Relaxed structures from a DFT study of these cases:
- Br in place of one Al atom 2.4 Å below the Al(111) surface
- Br in place of one Al atom 4.7 Å below the Al(111) surface

They can include metastable forms, forms that only their symmetry keeps from distorting, and reference structures, such as a clean host or a free molecule. Many lattices were held, and may come from another functional. Learned potentials proposed many of the starting structures, and made any amorphous part.

A slab (41 Al and 1 Br atoms), relaxed in rev-vdW-DF2 with the first 14 atoms held:
42
Lattice="7.553 0 0 -3.7765 6.5411 0 0 0 25.2" pbc="T T F"
Al 4.316 0.623 5.5
Al -0.54 1.557 5.5
Al 2.158 2.492 5.5
Al 4.856 3.426 5.5
Al 0 4.361 5.5
Al 2.697 5.295 5.5
Al -2.158 6.23 5.5
Al 5.935 0.311 7.831
Al 1.079 1.246 7.831
Al 3.776 2.18 7.831
Al -1.079 3.115 7.831
Al 1.618 4.049 7.831
Al 4.316 4.984 7.831
Al -0.54 5.918 7.831
Al 7.552 0 10.14
Al 2.695 0.939 10.145
Al 0.535 2.811 10.137
Al 3.237 3.736 10.131
Al -1.62 4.671 10.14
Al 1.074 5.609 10.135
Al 5.386 1.874 10.153
Al 4.308 0.614 12.549
Al -0.561 1.549 12.501
Al 2.124 2.477 12.542
Al 4.836 3.438 12.531
Al -0.006 4.376 12.541
Al 2.692 5.279 12.523
Al -2.16 6.233 12.537
Al 3.778 2.198 14.827
Al -1.081 3.084 14.808
Al 1.603 4.062 14.848
Al 5.957 0.29 14.885
Al 1.027 1.199 14.933
Al 4.311 5.033 14.926
Al -0.598 5.947 14.95
Al 2.656 1.08 17.215
Al 5.39 1.793 17.207
Al 0.501 2.835 17.18
Al 3.25 3.773 17.203
Al -1.634 4.567 17.224
Al 1.12 5.598 17.185
Br -2.036 6.241 19.157

A slab (41 Al and 1 Br atoms), relaxed in rev-vdW-DF2 with the first 14 atoms held:
42
Lattice="7.553 0 0 -3.7765 6.5411 0 0 0 25.2" pbc="T T F"
Al 4.316 0.623 5.5
Al -0.54 1.557 5.5
Al 2.158 2.492 5.5
Al 4.856 3.426 5.5
Al 0 4.361 5.5
Al 2.697 5.295 5.5
Al -2.158 6.23 5.5
Al 5.935 0.311 7.831
Al 1.079 1.246 7.831
Al 3.776 2.18 7.831
Al -1.079 3.115 7.831
Al 1.618 4.049 7.831
Al 4.316 4.984 7.831
Al -0.54 5.918 7.831
Al 2.693 0.943 10.137
Al 5.398 1.866 10.118
Al 0.559 2.799 10.101
Al 3.244 3.721 10.122
Al -1.607 4.666 10.133
Al 1.079 5.604 10.115
Al 3.767 6.519 10.113
Al -0.49 1.595 12.418
Al -2.194 6.238 12.409
Al 4.338 0.585 12.496
Al 4.838 3.4 12.485
Al 0.006 4.338 12.475
Al 2.709 5.272 12.486
Al 2.18 2.501 12.589
Al 6.049 0.414 14.727
Al -0.68 5.924 14.715
Al -1.075 3.109 14.82
Al 1.089 1.277 14.931
Al 3.827 2.112 14.939
Al 4.338 4.948 14.853
Br 1.446 4.59 15.695
Al 2.845 0.595 17.218
Al 5.566 1.528 17.253
Al -1.49 4.357 17.289
Al 3.906 6.231 17.348
Al 3.493 3.36 17.511
Al 0.702 2.391 17.563
Al 1.209 5.245 18.19

A slab (41 Al and 1 Br atoms), relaxed in rev-vdW-DF2 with the first 14 atoms held:
42
Lattice="7.553 0 0 -3.7765 6.5411 0 0 0 25.2" pbc="T T F"
Al 4.316 0.623 5.5
Al -0.54 1.557 5.5
Al 2.158 2.492 5.5
Al 4.856 3.426 5.5
Al 0 4.361 5.5
Al 2.697 5.295 5.5
Al -2.158 6.23 5.5
Al 5.935 0.311 7.831
Al 1.079 1.246 7.831
Al 3.776 2.18 7.831
Al -1.079 3.115 7.831
Al 1.618 4.049 7.831
Al 4.316 4.984 7.831
Al -0.54 5.918 7.831
Al 2.698 0.941 10.13
Al 5.396 1.869 10.119
Al 0.543 2.801 10.11
Al 3.233 3.755 10.096
Al -1.594 4.669 10.11
Al 1.09 5.617 10.12
Al 3.77 6.526 10.133
Al 4.801 3.446 12.418
Al -2.149 6.188 12.404
Al 4.348 0.608 12.488
Al -0.521 1.587 12.489
Al 2.179 2.503 12.466
Al 0.017 4.376 12.482
Al 2.685 5.304 12.586
Al 1.151 1.121 14.705
Al -1.213 3.163 14.724
Al 3.786 2.186 14.817
Al -0.513 5.953 14.849
Al 5.976 0.383 14.93
Al 4.294 4.976 14.927
Br 1.251 3.628 15.692
Al 0.223 0.29 17.203
Al 5.603 2.18 17.238
Al 2.906 1.198 17.281
Al -1.404 4.933 17.347
Al 1.279 6.015 17.511
Al 3.517 4.083 17.561
Al 0.785 3.072 18.173

A slab (41 Al and 1 Br atoms), relaxed in rev-vdW-DF2 with the first 14 atoms held:
42
Lattice="7.553 0 0 -3.7765 6.5411 0 0 0 25.2" pbc="T T F"
Al 4.316 0.623 5.5
Al -0.54 1.557 5.5
Al 2.158 2.492 5.5
Al 4.856 3.426 5.5
Al 0 4.361 5.5
Al 2.697 5.295 5.5
Al -2.158 6.23 5.5
Al 5.935 0.311 7.831
Al 1.079 1.246 7.831
Al 3.776 2.18 7.831
Al -1.079 3.115 7.831
Al 1.618 4.049 7.831
Al 4.316 4.984 7.831
Al -0.54 5.918 7.831
Al 2.652 0.933 10.078
Al 5.417 1.911 10.077
Al 0.541 2.804 10.088
Al 3.27 3.693 10.147
Al -1.593 4.722 10.146
Al 1.104 5.569 10.078
Al 3.722 6.538 10.147
Al -0.457 1.575 12.553
Al 2.112 2.558 12.555
Al 4.875 3.501 12.564
Al -0.025 4.293 12.557
Al 2.755 5.251 12.563
Al -2.221 6.214 12.566
Br 4.323 0.63 12.724
Al 1.184 1.251 14.906
Al -1.126 3.034 14.906
Al 1.574 4.146 14.907
Al 6.11 0.309 15.044
Al 3.701 2.34 15.043
Al 4.323 4.992 14.984
Al -0.624 5.785 15.043
Al 2.701 0.955 17.349
Al 5.41 1.874 17.346
Al 0.031 0.013 17.438
Al 0.543 2.812 17.351
Al 3.221 3.77 17.435
Al -1.625 4.654 17.433
Al 1.07 5.61 17.351
